Relaxed structures from a DFT study of interstitial N at the 30° Shockley partial in Si (Fd-3m)

They can include metastable forms and reference structures, such as a clean host or a free molecule. Learned potentials proposed many of the starting structures, and made any amorphous part.

The defect in the dipole's cell (NSi576, net moment 1 μB), relaxed in r2SCAN:
577
Lattice="20.5541 -18.8822 0.9265 19.5229 18.8822 -0.7957 0 0 15.3992" pbc="T T T"
Si 11.992 9.03 -0.319
Si 27.568 9.822 -0.253
Si 25.385 6.67 -0.157
Si 25.363 9.019 -0.176
Si 14.235 9.804 -0.211
Si 14.263 12.168 -0.201
Si 16.55 3.532 -0.08
Si 23.231 3.529 -0.051
Si 16.499 5.888 -0.15
Si 23.174 5.882 -0.112
Si 18.724 6.668 -0.118
Si 18.706 9.024 -0.14
Si 20.929 9.807 -0.132
Si 20.938 12.164 -0.112
Si 16.505 12.946 -0.133
Si 23.157 12.951 -0.133
Si 16.57 15.303 -0.072
Si 23.194 15.307 -0.074
Si 21.022 2.739 -0.033
Si 18.811 16.104 -0.038
Si 12.378 -0.412 0.14
Si 18.919 -0.399 0.092
Si 14.549 0.389 0.071
Si 21.126 0.386 0.081
Si 12.422 -2.779 0.265
Si 25.77 -2.747 0.269
Si 28.093 -6.66 0.406
Si 10.287 -6.034 0.434
Si 10.283 -3.726 0.434
Si 30.342 -3.443 0.448
Si 30.329 -5.835 0.504
Si 8.048 -6.727 0.559
Si 5.877 -2.768 0.668
Si 32.63 -2.739 0.785
Si 5.952 -0.388 0.841
Si 3.788 0.411 0.924
Si 39.596 -0.411 1.021
Si 37.42 0.398 1.044
Si 32.911 -0.397 1.129
Si 4.064 2.765 1.152
Si 6.333 3.53 1.237
Si 6.377 5.895 1.315
Si 33.132 3.613 1.422
Si 33.142 5.95 1.475
Si 8.626 6.648 1.517
Si 28.708 6.707 1.631
Si 28.691 9.049 1.642
Si 10.875 9.843 1.579
Si 9.184 -0.623 1.712
Si 10.949 2.694 1.678
Si 30.953 2.826 1.702
Si 13.135 5.879 1.68
Si 15.357 9.029 1.732
Si 13.173 3.516 1.763
Si 26.558 3.539 1.819
Si 19.843 5.88 1.815
Si 26.509 5.893 1.756
Si 15.366 6.667 1.759
Si 22.06 6.664 1.81
Si 22.037 9.017 1.789
Si 17.589 9.809 1.78
Si 24.253 9.8 1.756
Si 24.254 12.149 1.773
Si 17.607 12.168 1.801
Si 19.836 12.953 1.821
Si 17.681 2.743 1.867
Si 24.358 2.742 1.874
Si 19.898 3.526 1.877
Si 19.889 15.31 1.886
Si 22.114 16.108 1.874
Si 15.597 -0.401 2.044
Si 22.288 -0.401 1.996
Si 28.939 -0.372 2.022
Si 11.244 0.368 2.036
Si 17.802 0.39 2.01
Si 24.501 0.389 1.972
Si 17.972 -16.117 2.076
Si 20.195 -15.318 2.062
Si 20.243 -12.961 2.141
Si 20.182 -3.535 2.117
Si 15.726 -2.755 2.129
Si 22.4 -2.753 2.127
Si 15.829 -12.155 2.196
Si 22.472 -12.177 2.161
Si 15.825 -9.807 2.225
Si 22.488 -9.818 2.194
Si 18.04 -9.024 2.188
Si 24.721 -9.039 2.243
Si 18.018 -6.672 2.178
Si 24.713 -6.677 2.225
Si 13.571 -5.907 2.241
Si 20.235 -5.889 2.17
Si 13.527 -3.553 2.191
Si 26.916 -3.528 2.231
Si 11.387 -9.064 2.347
Si 26.945 -5.891 2.305
Si 9.169 -2.882 2.324
Si 29.146 -2.712 2.317
Si 31.07 0.54 2.275
Si 29.201 -9.852 2.403
Si 11.375 -6.726 2.369
Si 31.449 -6.655 2.466
Si 6.941 -5.954 2.499
Si 6.961 -3.615 2.542
Si 33.706 -5.918 2.64
Si 33.756 -3.56 2.704
Si 7.255 0.367 2.691
Si 36.028 -2.788 2.785
Si 2.722 -0.406 2.845
Si 0.532 0.398 2.887
Si 34.282 0.393 2.93
Si 36.401 -0.444 2.959
Si 7.478 2.707 3.146
Si 34.211 2.756 3.288
Si 32.028 6.718 3.417
Si 9.748 3.433 3.534
Si 9.752 5.824 3.476
Si 11.992 9.03 3.532
Si 29.805 3.677 3.584
Si 29.798 5.997 3.562
Si 11.987 6.649 3.578
Si 14.231 9.812 3.645
Si 27.58 9.814 3.588
Si 14.318 2.735 3.729
Si 16.495 5.883 3.7
Si 23.183 5.882 3.732
Si 18.721 6.665 3.731
Si 25.393 6.674 3.685
Si 18.706 9.022 3.708
Si 25.368 9.024 3.67
Si 20.93 9.807 3.716
Si 14.252 12.181 3.662
Si 20.945 12.165 3.736
Si 16.495 12.953 3.729
Si 23.167 12.951 3.713
Si 21.028 2.741 3.811
Si 27.657 2.766 3.755
Si 16.544 3.525 3.77
Si 23.236 3.527 3.792
Si 16.548 15.312 3.799
Si 23.216 15.309 3.771
Si 18.789 16.105 3.824
Si 18.957 -0.397 3.924
Si 25.569 -0.399 3.94
Si 14.44 0.386 3.95
Si 21.162 0.387 3.909
Si 27.758 0.405 3.902
Si 21.277 -16.117 3.981
Si 16.888 -15.313 4.03
Si 23.519 -15.322 4.011
Si 19.058 -2.751 4.03
Si 12.227 -0.429 4.045
N 31.476 0.28 3.974
Si 16.921 -12.956 4.102
Si 23.575 -12.963 4.089
Si 19.14 -12.171 4.076
Si 19.147 -9.815 4.109
Si 21.37 -9.033 4.115
Si 21.352 -6.676 4.104
Si 16.903 -5.893 4.104
Si 23.578 -5.897 4.134
Si 16.849 -3.54 4.053
Si 23.53 -3.54 4.073
Si 12.416 -2.775 4.121
Si 25.754 -2.75 4.118
Si 25.817 -12.189 4.157
Si 12.506 -9.833 4.242
Si 25.842 -9.822 4.182
Si 14.713 -9.03 4.16
Si 14.693 -6.681 4.153
Si 28.082 -9.043 4.301
Si 28.09 -6.663 4.258
Si 10.245 -5.914 4.29
Si 10.226 -3.553 4.296
Si 30.339 -3.451 4.302
Si 8.045 -6.722 4.406
Si 30.326 -5.84 4.359
Si 5.919 -2.791 4.508
Si 32.634 -2.767 4.621
Si 6.133 -0.429 4.629
Si 32.957 -0.42 4.65
Si 3.926 0.392 4.732
Si 39.498 -0.409 4.933
Si 37.305 0.393 4.982
Si 4.084 2.755 4.992
Si 6.346 3.519 5.071
Si 33.124 3.619 5.247
Si 6.385 5.887 5.157
Si 33.138 5.957 5.315
Si 8.63 6.644 5.362
Si 10.874 9.84 5.43
Si 30.787 0.742 5.508
Si 10.924 2.68 5.543
Si 30.883 3.02 5.542
Si 13.127 5.868 5.533
Si 28.694 6.726 5.515
Si 28.685 9.062 5.506
Si 13.16 3.501 5.617
Si 26.498 5.903 5.611
Si 15.362 6.659 5.608
Si 15.356 9.022 5.58
Si 22.038 9.016 5.637
Si 17.589 9.804 5.629
Si 24.253 9.798 5.604
Si 24.25 12.146 5.627
Si 17.611 12.163 5.648
Si 17.686 2.744 5.713
Si 24.341 2.744 5.73
Si 19.901 3.526 5.723
Si 26.536 3.551 5.67
Si 19.846 5.881 5.662
Si 22.062 6.663 5.655
Si 19.841 12.951 5.667
Si 19.895 15.309 5.729
Si 22.124 16.106 5.714
Si 15.633 -0.401 5.848
Si 17.829 0.391 5.829
Si 24.447 0.39 5.848
Si 17.957 -16.121 5.936
Si 20.183 -15.321 5.921
Si 22.25 -0.403 5.863
Si 28.818 -0.384 5.894
Si 20.234 -12.964 5.995
Si 15.825 -12.152 6.042
Si 22.464 -12.176 6.014
Si 22.484 -9.818 6.045
Si 18.039 -9.025 6.039
Si 18.014 -6.673 6.032
Si 20.231 -5.892 6.023
Si 13.535 -3.556 6.039
Si 20.176 -3.537 5.969
Si 15.732 -2.755 5.97
Si 22.392 -2.756 5.978
Si 11.093 0.348 5.986
Si 15.823 -9.804 6.076
Si 24.717 -9.039 6.095
Si 24.709 -6.677 6.076
Si 13.576 -5.908 6.083
Si 26.908 -3.525 6.08
Si 11.386 -9.066 6.172
Si 11.379 -6.73 6.17
Si 26.941 -5.89 6.155
Si 29.142 -2.712 6.168
Si 29.201 -9.855 6.252
Si 31.442 -6.66 6.32
Si 9.146 -2.874 6.302
Si 6.936 -5.958 6.353
Si 6.945 -3.621 6.42
Si 33.686 -5.896 6.504
Si 33.73 -3.526 6.58
Si 35.985 -2.754 6.647
Si 2.78 -0.407 6.643
Si 7.095 0.394 6.643
Si 0.587 0.397 6.698
Si 36.054 -0.378 6.838
Si 33.772 0.431 6.831
Si 9.145 -0.621 6.956
Si 7.449 2.724 7.016
Si 34.135 2.767 7.144
Si 9.746 5.829 7.33
Si 32.024 6.724 7.272
Si 9.733 3.441 7.39
Si 29.797 5.994 7.445
Si 11.985 6.648 7.428
Si 11.993 9.027 7.38
Si 27.566 9.827 7.44
Si 29.786 3.666 7.497
Si 16.502 5.886 7.548
Si 25.38 6.674 7.54
Si 25.361 9.023 7.522
Si 14.232 9.81 7.49
Si 14.256 12.178 7.501
Si 14.333 2.735 7.575
Si 27.63 2.783 7.607
Si 16.553 3.53 7.618
Si 23.224 3.53 7.647
Si 23.172 5.882 7.585
Si 18.727 6.666 7.58
Si 18.708 9.022 7.558
Si 20.932 9.805 7.566
Si 20.941 12.162 7.587
Si 23.16 12.948 7.565
Si 16.497 12.958 7.566
Si 16.555 15.32 7.629
Si 23.196 15.305 7.625
Si 21.017 2.739 7.664
Si 18.797 16.108 7.663
Si 21.289 -16.118 7.824
Si 12.383 -0.411 7.839
Si 18.917 -0.399 7.786
Si 25.548 -0.4 7.797
Si 14.555 0.388 7.769
Si 21.122 0.386 7.772
Si 27.719 0.431 7.77
Si 16.846 -15.333 7.877
Si 23.529 -15.325 7.852
Si 23.58 -12.966 7.933
Si 19.124 -12.181 7.927
Si 16.842 -3.537 7.905
Si 23.524 -3.542 7.924
Si 19.05 -2.752 7.883
Si 16.9 -12.971 7.951
Si 25.822 -12.196 8.002
Si 19.14 -9.823 7.96
Si 25.843 -9.827 8.03
Si 14.707 -9.03 8.012
Si 21.365 -9.038 7.967
Si 14.683 -6.681 8.007
Si 21.349 -6.68 7.954
Si 16.894 -5.891 7.956
Si 23.575 -5.9 7.985
Si 12.424 -2.779 7.964
Si 25.747 -2.751 7.97
Si 12.493 -9.813 8.094
Si 28.081 -9.046 8.15
Si 28.084 -6.666 8.108
Si 10.289 -6.035 8.134
Si 10.286 -3.727 8.133
Si 30.319 -5.844 8.209
Si 30.323 -3.455 8.16
Si 8.048 -6.725 8.254
Si 5.88 -2.774 8.365
Si 32.589 -2.71 8.499
Si 5.956 -0.393 8.54
Si 3.792 0.409 8.624
Si 39.516 -0.403 8.721
Si 37.308 0.397 8.742
Si 32.771 -0.353 8.865
Si 4.065 2.763 8.851
Si 6.333 3.529 8.937
Si 6.377 5.894 9.015
Si 33.105 3.608 9.118
Si 33.128 5.947 9.173
Si 8.626 6.646 9.216
Si 10.875 9.837 9.278
Si 9.189 -0.625 9.41
Si 10.952 2.693 9.378
Si 30.894 2.896 9.391
Si 13.137 5.878 9.379
Si 28.676 6.767 9.361
Si 15.358 9.028 9.427
Si 28.676 9.092 9.358
Si 13.175 3.515 9.462
Si 26.527 3.558 9.532
Si 19.844 5.879 9.516
Si 26.492 5.911 9.464
Si 15.369 6.666 9.456
Si 22.061 6.663 9.511
Si 22.039 9.016 9.489
Si 17.59 9.81 9.476
Si 24.254 9.8 9.456
Si 24.255 12.149 9.473
Si 17.607 12.17 9.494
Si 19.837 12.954 9.517
Si 17.682 2.742 9.568
Si 24.334 2.749 9.582
Si 19.899 3.525 9.579
Si 19.888 15.311 9.58
Si 22.114 16.107 9.57
Si 15.601 -0.4 9.744
Si 22.242 -0.403 9.709
Si 28.801 -0.38 9.703
Si 11.249 0.367 9.735
Si 17.807 0.39 9.711
Si 24.431 0.394 9.699
Si 17.954 -16.123 9.772
Si 20.182 -15.325 9.759
Si 20.235 -12.967 9.839
Si 20.175 -3.539 9.818
Si 15.728 -2.753 9.829
Si 22.391 -2.756 9.83
Si 15.818 -12.16 9.894
Si 22.465 -12.182 9.86
Si 15.82 -9.811 9.924
Si 22.483 -9.822 9.893
Si 18.035 -9.029 9.888
Si 24.716 -9.043 9.943
Si 18.013 -6.676 9.878
Si 24.705 -6.682 9.926
Si 13.572 -5.903 9.941
Si 20.23 -5.893 9.871
Si 13.529 -3.551 9.891
Si 26.895 -3.531 9.932
Si 30.868 0.619 9.94
Si 26.936 -5.894 10.006
Si 9.171 -2.884 10.024
Si 29.119 -2.709 10.015
Si 29.2 -9.854 10.102
Si 11.386 -9.059 10.051
Si 11.376 -6.723 10.071
Si 31.449 -6.663 10.163
Si 6.944 -5.957 10.2
Si 6.963 -3.618 10.241
Si 33.698 -5.904 10.341
Si 33.742 -3.537 10.404
Si 7.261 0.366 10.387
Si 36.011 -2.772 10.489
Si 2.71 -0.405 10.533
Si 0.514 0.399 10.567
Si 36.277 -0.415 10.679
Si 34.11 0.388 10.72
Si 7.479 2.706 10.844
Si 34.195 2.762 10.985
Si 32.026 6.718 11.122
Si 9.749 3.432 11.233
Si 9.753 5.823 11.175
Si 11.993 9.027 11.23
Si 29.789 3.723 11.288
Si 29.785 6.032 11.268
Si 11.989 6.647 11.277
Si 14.233 9.81 11.339
Si 27.575 9.828 11.309
Si 14.319 2.736 11.43
Si 27.651 2.773 11.446
Si 16.496 5.882 11.399
Si 23.178 5.885 11.44
Si 18.722 6.665 11.43
Si 25.387 6.681 11.397
Si 18.707 9.022 11.405
Si 25.365 9.03 11.377
Si 20.931 9.807 11.415
Si 14.256 12.178 11.351
Si 20.946 12.165 11.432
Si 16.497 12.952 11.422
Si 23.168 12.951 11.412
Si 21.024 2.742 11.519
Si 16.545 3.524 11.471
Si 23.23 3.531 11.505
Si 16.553 15.312 11.487
Si 23.217 15.309 11.468
Si 18.792 16.105 11.518
Si 18.95 -0.397 11.637
Si 25.521 -0.399 11.649
Si 21.151 0.389 11.632
Si 27.693 0.406 11.601
Si 21.272 -16.118 11.676
Si 16.879 -15.316 11.724
Si 23.516 -15.323 11.708
Si 19.056 -2.751 11.734
Si 12.228 -0.428 11.746
Si 14.442 0.386 11.651
Si 16.915 -12.96 11.799
Si 23.574 -12.964 11.787
Si 19.135 -12.174 11.774
Si 19.144 -9.817 11.809
Si 21.368 -9.035 11.815
Si 21.349 -6.678 11.804
Si 16.902 -5.893 11.805
Si 23.575 -5.899 11.836
Si 16.849 -3.54 11.754
Si 23.524 -3.543 11.776
Si 12.417 -2.774 11.822
Si 25.744 -2.748 11.822
Si 25.816 -12.189 11.856
Si 12.508 -9.833 11.944
Si 25.842 -9.822 11.881
Si 14.713 -9.03 11.86
Si 14.693 -6.681 11.854
Si 28.083 -9.042 11.999
Si 28.092 -6.662 11.955
Si 10.245 -5.912 11.993
Si 10.226 -3.552 11.997
Si 30.344 -3.453 11.993
Si 8.042 -6.712 12.117
Si 30.33 -5.842 12.05
Si 5.92 -2.792 12.206
Si 32.635 -2.738 12.329
Si 6.135 -0.43 12.322
Si 3.928 0.392 12.418
Si 30.938 0.61 12.408
Si 33.002 -0.402 12.634
Si 39.502 -0.408 12.616
Si 37.312 0.397 12.659
Si 4.083 2.755 12.689
Si 6.346 3.519 12.769
Si 33.136 3.611 12.94
Si 6.385 5.888 12.855
Si 33.141 5.949 13.018
Si 30.94 2.855 13.104
Si 8.631 6.645 13.061
Si 10.875 9.84 13.127
Si 10.923 2.68 13.243
Si 13.127 5.869 13.233
Si 28.702 6.717 13.236
Si 28.689 9.056 13.22
Si 13.159 3.501 13.317
Si 26.503 5.899 13.316
Si 15.362 6.658 13.306
Si 15.357 9.021 13.276
Si 22.035 9.018 13.34
Si 17.59 9.802 13.326
Si 24.25 9.801 13.309
Si 24.248 12.149 13.329
Si 17.614 12.161 13.342
Si 29.006 -0.353 13.437
Si 17.684 2.744 13.416
Si 24.352 2.743 13.436
Si 19.899 3.528 13.429
Si 26.55 3.547 13.374
Si 19.843 5.882 13.365
Si 22.059 6.666 13.36
Si 19.843 12.95 13.364
Si 19.9 15.307 13.423
Si 22.127 16.107 13.41
Si 17.824 0.392 13.538
Si 17.957 -16.117 13.631
Si 20.184 -15.318 13.617
Si 15.63 -0.401 13.552
Si 22.261 -0.401 13.582
Si 24.463 0.39 13.577
Si 20.236 -12.961 13.692
Si 15.827 -12.156 13.74
Si 22.466 -12.174 13.712
Si 22.487 -9.814 13.743
Si 18.039 -9.026 13.739
Si 18.014 -6.673 13.732
Si 20.232 -5.891 13.724
Si 13.534 -3.557 13.74
Si 20.177 -3.537 13.671
Si 15.731 -2.755 13.671
Si 22.394 -2.755 13.683
Si 11.091 0.349 13.685
Si 15.823 -9.807 13.775
Si 24.721 -9.034 13.794
Si 24.716 -6.671 13.774
Si 13.576 -5.909 13.783
Si 26.923 -3.512 13.776
Si 29.161 -2.691 13.847
Si 29.202 -9.855 13.95
Si 11.388 -9.068 13.875
Si 11.379 -6.731 13.871
Si 26.952 -5.88 13.851
Si 31.448 -6.659 14.014
Si 9.144 -2.872 14.002
Si 6.933 -5.952 14.061
Si 6.942 -3.616 14.123
Si 33.698 -5.91 14.196
Si 33.746 -3.547 14.263
Si 36.006 -2.771 14.346
Si 2.795 -0.406 14.33
Si 7.09 0.395 14.341
Si 0.608 0.4 14.376
Si 36.192 -0.406 14.57
Si 33.998 0.428 14.622
Si 9.141 -0.619 14.655
Si 7.448 2.724 14.714
Si 34.171 2.786 14.845
Si 9.745 5.829 15.029
Si 32.034 6.715 14.97
Si 9.732 3.441 15.089
Si 29.876 3.521 15.132
Si 29.843 5.889 15.112
Si 11.983 6.65 15.128
Si 14.33 2.736 15.276
Si 27.678 2.763 15.293
Si 27.906 0.423 15.407
Si 21.293 -16.115 15.52
Si 23.532 -15.322 15.549
Si 25.678 -0.394 15.474
Si 16.871 -15.316 15.58
Si 23.582 -12.963 15.631
Si 19.135 -12.172 15.627
Si 16.842 -3.538 15.606
Si 23.54 -3.534 15.623
Si 19.05 -2.751 15.584
Si 16.913 -12.958 15.652
Si 25.825 -12.193 15.7
Si 19.148 -9.815 15.659
Si 25.847 -9.823 15.728
Si 14.708 -9.034 15.711
Si 21.372 -9.031 15.666
Si 14.683 -6.684 15.706
Si 21.358 -6.673 15.653
Si 16.894 -5.892 15.656
Si 23.585 -5.892 15.684
Si 12.495 -9.82 15.794
Si 28.086 -9.041 15.847
